Relaxed structures: Pm-3m Ti3AlC(100) on R-3m LaCuO2(01-12)

4 cells of Ti3AlC(100) on 3 of LaCuO2(01-12), with [011] along [01-1-1]; the film is strained by +2.8% and −2.4% in the plane and +0.0% along its normal. The learned potential PET-MAD placed the film on the substrate, for up to three pairs of terminations. DFT then relaxed up to 6 Å on each side of the interface, with the rest of the substrate held and the rest of the film rigid, and the same atoms of each slab alone.

The interface (12 Al, 12 C, 18 Cu, 18 La, 36 O and 36 Ti atoms), relaxed in r2SCAN+rVV10:
132
Lattice="0 6.0539 0 -11.4957 0 0 0 0 43.2" pbc="T T F"
O -11.492 4.649 7.27
O -7.66 4.649 7.27
O -3.828 4.649 7.27
Cu -11.489 2.964 7.845
Cu -7.657 2.964 7.845
Cu -3.825 2.964 7.845
La -9.576 5.849 7.754
La -5.744 5.849 7.754
La -1.912 5.849 7.754
O -11.491 1.242 8.349
O -7.659 1.242 8.349
O -3.827 1.242 8.349
O -9.575 5.856 10.104
O -5.743 5.856 10.104
O -1.911 5.856 10.104
La -7.663 1.182 10.748
La -3.832 1.182 10.748
La 0 1.182 10.748
Cu -9.576 4.185 10.773
Cu -5.744 4.185 10.773
Cu -1.912 4.185 10.773
O -9.579 2.508 11.418
O -5.747 2.508 11.418
O -1.915 2.508 11.418
O -7.664 1.064 13.182
O -3.832 1.064 13.182
O 0 1.064 13.182
La -9.58 2.416 13.839
La -5.748 2.416 13.839
La -1.916 2.416 13.839
Cu -7.664 5.443 13.839
Cu -3.832 5.443 13.839
Cu 0 5.443 13.839
O -7.664 3.768 14.497
O -3.832 3.768 14.497
O 0 3.768 14.497
O -9.58 2.276 16.271
O -5.748 2.276 16.271
O -1.916 2.276 16.271
Cu -9.58 0.602 16.928
Cu -5.748 0.602 16.928
Cu -1.916 0.602 16.928
La -7.664 3.629 16.928
La -3.832 3.629 16.928
La 0 3.629 16.928
O -9.58 4.981 17.586
O -5.748 4.981 17.586
O -1.916 4.981 17.586
O -0.002 3.324 19.349
O -7.611 3.455 19.329
O -3.888 3.455 19.329
Cu -7.647 1.741 19.769
Cu -3.853 1.741 19.768
Cu -0.002 1.618 19.899
La -9.562 4.65 20.031
La -1.938 4.65 20.031
La -5.75 4.802 20.099
O -7.738 0.101 20.431
O -3.762 0.101 20.431
O -0.003 6.002 20.575
O -9.347 4.913 22.473
O -2.156 4.912 22.474
O -5.751 5.454 22.45
La -7.818 0.581 22.776
La -3.684 0.581 22.777
La -0.004 5.869 22.942
O -9.994 1.726 23.317
O -1.511 1.724 23.318
Cu -5.753 3.921 23.713
Cu -8.427 3.822 23.878
Cu -3.08 3.821 23.877
O -5.755 0.724 25.149
Ti -10.037 2.126 25.084
Ti -1.471 2.124 25.085
C -0.007 3.716 25.508
C -8.649 0.692 25.612
C -2.861 0.691 25.611
Ti -7.128 2.218 25.633
Ti -4.38 2.219 25.633
C -5.755 3.784 25.676
Ti -10.036 5.172 25.936
Ti -1.474 5.171 25.936
Ti -7.107 5.364 25.867
Ti -4.404 5.365 25.866
Ti -0.007 3.532 27.688
Al -0.008 0.678 27.77
Ti -8.631 0.829 27.754
Ti -2.88 0.829 27.753
Al -8.625 3.715 27.799
Ti -5.755 3.67 27.791
Al -2.885 3.715 27.798
Al -5.755 0.737 27.947
C -8.632 0.689 29.827
C -2.88 0.689 29.827
C -0.008 3.727 29.788
Ti -10.064 5.228 29.791
Ti -1.446 5.228 29.791
Ti -10.081 2.194 29.868
Ti -7.212 2.23 29.903
Ti -4.299 2.23 29.902
Ti -1.429 2.194 29.868
C -5.755 3.736 29.853
Ti -7.2 5.235 29.861
Ti -4.311 5.235 29.86
Ti -8.628 0.695 31.916
Al -5.757 0.697 31.912
Ti -2.88 0.695 31.916
Al -0.009 0.697 31.912
Al -8.631 3.724 31.912
Ti -5.754 3.721 31.916
Al -2.883 3.724 31.912
Ti -0.006 3.721 31.916
C -8.632 0.693 33.992
C -2.884 0.693 33.992
Ti -10.065 2.21 33.979
Ti -7.194 2.206 33.978
Ti -4.317 2.21 33.979
Ti -1.446 2.206 33.978
C -5.758 3.72 33.992
C -0.011 3.72 33.992
Ti -10.068 5.233 33.978
Ti -7.191 5.237 33.979
Ti -4.32 5.233 33.978
Ti -1.443 5.237 33.979
Al -5.755 0.697 35.917
Al -0.007 0.697 35.917
Al -8.629 3.724 35.917
Al -2.881 3.724 35.917
Ti -8.63 0.698 36.003
Ti -2.882 0.698 36.003
Ti -5.756 3.724 36.003
Ti -0.008 3.724 36.003

The strained slab of Pm-3m Ti3AlC(100) alone (12 Al, 12 C and 36 Ti atoms), relaxed in r2SCAN+rVV10:
60
Lattice="0 6.0539 0 -11.4957 0 0 0 0 24" pbc="T T F"
C -8.629 0.658 6.724
C -2.881 0.658 6.724
C -5.755 3.685 6.724
C -0.007 3.685 6.724
Ti -10.066 2.171 7.034
Ti -7.192 2.172 7.034
Ti -4.318 2.171 7.034
Ti -1.444 2.172 7.034
Ti -10.066 5.199 7.034
Ti -7.192 5.199 7.034
Ti -4.318 5.199 7.034
Ti -1.444 5.199 7.034
Ti -8.629 0.658 8.961
Al -5.755 0.658 8.96
Ti -2.881 0.658 8.961
Al -0.007 0.658 8.96
Al -8.629 3.685 8.96
Ti -5.755 3.685 8.961
Al -2.881 3.685 8.96
Ti -0.007 3.685 8.961
C -8.629 0.658 11.039
C -2.881 0.658 11.039
C -5.755 3.685 11.039
C -0.007 3.685 11.039
Ti -10.066 2.172 11.051
Ti -7.192 2.171 11.051
Ti -4.318 2.172 11.051
Ti -1.444 2.171 11.051
Ti -10.066 5.198 11.051
Ti -7.192 5.199 11.051
Ti -4.318 5.198 11.051
Ti -1.444 5.199 11.051
Ti -8.627 0.657 13.119
Al -5.756 0.66 13.115
Ti -2.879 0.657 13.119
Al -0.008 0.66 13.115
Al -8.63 3.687 13.115
Ti -5.753 3.684 13.119
Al -2.882 3.687 13.115
Ti -0.005 3.684 13.119
C -8.631 0.656 15.195
C -2.884 0.656 15.195
Ti -10.064 2.173 15.182
Ti -7.193 2.168 15.181
Ti -4.316 2.173 15.182
Ti -1.445 2.168 15.181
C -5.758 3.683 15.195
C -0.01 3.683 15.195
Ti -10.067 5.195 15.181
Ti -7.19 5.199 15.182
Ti -4.319 5.195 15.181
Ti -1.442 5.199 15.182
Al -5.754 0.659 17.12
Al -0.006 0.659 17.12
Al -8.628 3.687 17.12
Al -2.88 3.687 17.12
Ti -8.629 0.66 17.206
Ti -2.881 0.66 17.206
Ti -5.755 3.687 17.206
Ti -0.007 3.687 17.206

The interface (12 Al, 12 C, 18 Cu, 18 La, 36 O and 36 Ti atoms), relaxed in r2SCAN+rVV10:
132
Lattice="0 6.0539 0 -11.4957 0 0 0 0 43.2" pbc="T T F"
O -11.492 4.649 7.149
O -7.66 4.649 7.149
O -3.828 4.649 7.149
La -9.576 5.849 7.633
La -5.744 5.849 7.633
La -1.912 5.849 7.633
Cu -11.489 2.964 7.725
Cu -7.657 2.964 7.725
Cu -3.825 2.964 7.725
O -11.491 1.242 8.229
O -7.659 1.242 8.229
O -3.827 1.242 8.229
O -9.575 5.856 9.983
O -5.743 5.856 9.983
O -1.911 5.856 9.983
La -7.663 1.182 10.627
La -3.832 1.182 10.627
La 0 1.182 10.627
Cu -9.576 4.185 10.653
Cu -5.744 4.185 10.653
Cu -1.912 4.185 10.653
O -9.579 2.508 11.298
O -5.747 2.508 11.298
O -1.915 2.508 11.298
O -7.664 1.064 13.061
O -3.832 1.064 13.061
O 0 1.064 13.061
La -9.58 2.416 13.719
La -5.748 2.416 13.719
La -1.916 2.416 13.719
Cu -7.664 5.443 13.719
Cu -3.832 5.443 13.719
Cu 0 5.443 13.719
O -7.664 3.768 14.376
O -3.832 3.768 14.376
O 0 3.768 14.376
O -9.58 2.276 16.15
O -5.748 2.276 16.15
O -1.916 2.276 16.15
Cu -9.58 0.602 16.808
Cu -5.748 0.602 16.808
Cu -1.916 0.602 16.808
La -7.664 3.629 16.808
La -3.832 3.629 16.808
La 0 3.629 16.808
O -9.58 4.981 17.465
O -5.748 4.981 17.465
O -1.916 4.981 17.465
O -11.481 3.471 19.244
O -7.664 3.547 19.225
O -3.847 3.471 19.244
Cu -3.796 1.787 19.821
Cu -0.037 1.787 19.821
Cu -7.664 1.866 19.784
La -9.563 4.85 19.924
La -5.765 4.85 19.924
La -1.916 4.759 19.908
O -3.769 0.124 20.471
O -0.063 0.124 20.472
O -7.664 0.233 20.459
O -9.466 5.045 22.271
O -5.862 5.045 22.271
O -1.916 4.824 22.467
La -11.43 0.151 22.859
La -3.898 0.15 22.859
La -7.665 0.419 22.854
Cu -1.916 3.176 23.16
O -9.984 1.792 23.661
O -5.341 1.793 23.661
O -1.916 1.466 23.786
Cu -9.007 3.723 23.874
Cu -6.318 3.725 23.873
Ti -10.34 2.036 25.517
Ti -4.986 2.037 25.517
Al -1.915 1.826 25.602
Ti -1.915 4.806 25.638
Al -10.464 4.891 25.782
Ti -7.663 4.883 25.763
Al -4.862 4.891 25.782
Al -7.663 2.083 25.907
Ti -3.352 0.399 27.587
Ti -0.479 0.398 27.586
Ti -3.335 3.391 27.62
Ti -0.495 3.391 27.619
Ti -9.102 0.422 27.739
Ti -6.224 0.422 27.739
C -10.536 1.909 27.66
C -4.79 1.909 27.66
C -1.915 4.929 27.689
Ti -9.116 3.443 27.831
Ti -6.21 3.444 27.831
C -7.663 4.967 27.781
Ti -10.576 1.901 29.765
Al -7.663 1.917 29.816
Ti -4.75 1.901 29.765
Al -1.915 1.91 29.759
Al -10.561 4.951 29.789
Ti -7.663 4.973 29.819
Al -4.765 4.951 29.789
Ti -1.915 4.955 29.757
Ti -9.099 0.409 31.849
Ti -6.226 0.406 31.848
Ti -3.351 0.409 31.849
Ti -0.478 0.406 31.848
Ti -9.1 3.433 31.848
Ti -6.225 3.436 31.849
Ti -3.352 3.433 31.848
Ti -0.477 3.436 31.849
C -10.538 1.921 31.86
C -4.79 1.921 31.86
C -7.664 4.948 31.86
C -1.916 4.948 31.86
Ti -10.537 1.922 33.912
Al -7.663 1.924 33.942
Ti -4.789 1.922 33.912
Al -1.915 1.924 33.942
Ti -7.663 4.949 33.912
Ti -1.915 4.949 33.912
Al -10.537 4.951 33.942
Al -4.789 4.951 33.942
Ti -9.098 0.407 35.837
Ti -6.226 0.408 35.838
Ti -3.35 0.407 35.837
Ti -0.478 0.408 35.838
Ti -9.1 3.435 35.838
Ti -6.224 3.434 35.837
Ti -3.352 3.435 35.838
Ti -0.476 3.434 35.837
C -10.535 1.921 36.12
C -4.787 1.921 36.12
C -7.661 4.948 36.12
C -1.913 4.948 36.12

The strained slab of Pm-3m Ti3AlC(100) alone (12 Al, 12 C and 36 Ti atoms), relaxed in r2SCAN+rVV10:
60
Lattice="0 6.0539 0 -11.4957 0 0 0 0 24" pbc="T T F"
Ti -10.538 1.955 6.756
Ti -4.79 1.955 6.756
Ti -7.664 4.982 6.756
Ti -1.916 4.982 6.756
Al -7.664 1.955 6.87
Al -1.916 1.955 6.87
Al -10.538 4.982 6.87
Al -4.79 4.982 6.87
Ti -9.101 0.441 8.812
Ti -6.227 0.441 8.812
Ti -3.353 0.441 8.812
Ti -0.479 0.441 8.812
C -10.538 1.955 8.793
C -4.79 1.955 8.793
Ti -9.101 3.468 8.812
Ti -6.227 3.468 8.812
Ti -3.353 3.468 8.812
Ti -0.479 3.468 8.812
C -7.664 4.982 8.793
C -1.916 4.982 8.793
Ti -10.537 1.955 10.864
Al -7.664 1.955 10.881
Ti -4.79 1.955 10.864
Al -1.916 1.955 10.881
Al -10.538 4.982 10.881
Ti -7.663 4.982 10.864
Al -4.79 4.982 10.881
Ti -1.916 4.982 10.864
Ti -9.1 0.442 12.937
Ti -6.227 0.44 12.936
Ti -3.352 0.442 12.937
Ti -0.479 0.44 12.936
C -10.539 1.955 12.948
C -4.791 1.955 12.948
Ti -9.101 3.467 12.936
Ti -6.226 3.469 12.937
Ti -3.353 3.467 12.936
Ti -0.478 3.469 12.937
C -7.665 4.982 12.948
C -1.917 4.982 12.948
Ti -10.538 1.955 15
Al -7.664 1.958 15.03
Ti -4.79 1.955 15
Al -1.916 1.958 15.03
Al -10.538 4.985 15.03
Ti -7.664 4.982 15
Al -4.79 4.985 15.03
Ti -1.916 4.982 15
Ti -9.098 0.44 16.925
Ti -6.226 0.442 16.926
Ti -3.351 0.44 16.925
Ti -0.479 0.442 16.926
Ti -9.1 3.469 16.926
Ti -6.224 3.467 16.925
Ti -3.352 3.469 16.926
Ti -0.477 3.467 16.925
C -10.536 1.955 17.208
C -4.788 1.955 17.208
C -7.662 4.982 17.208
C -1.914 4.982 17.208
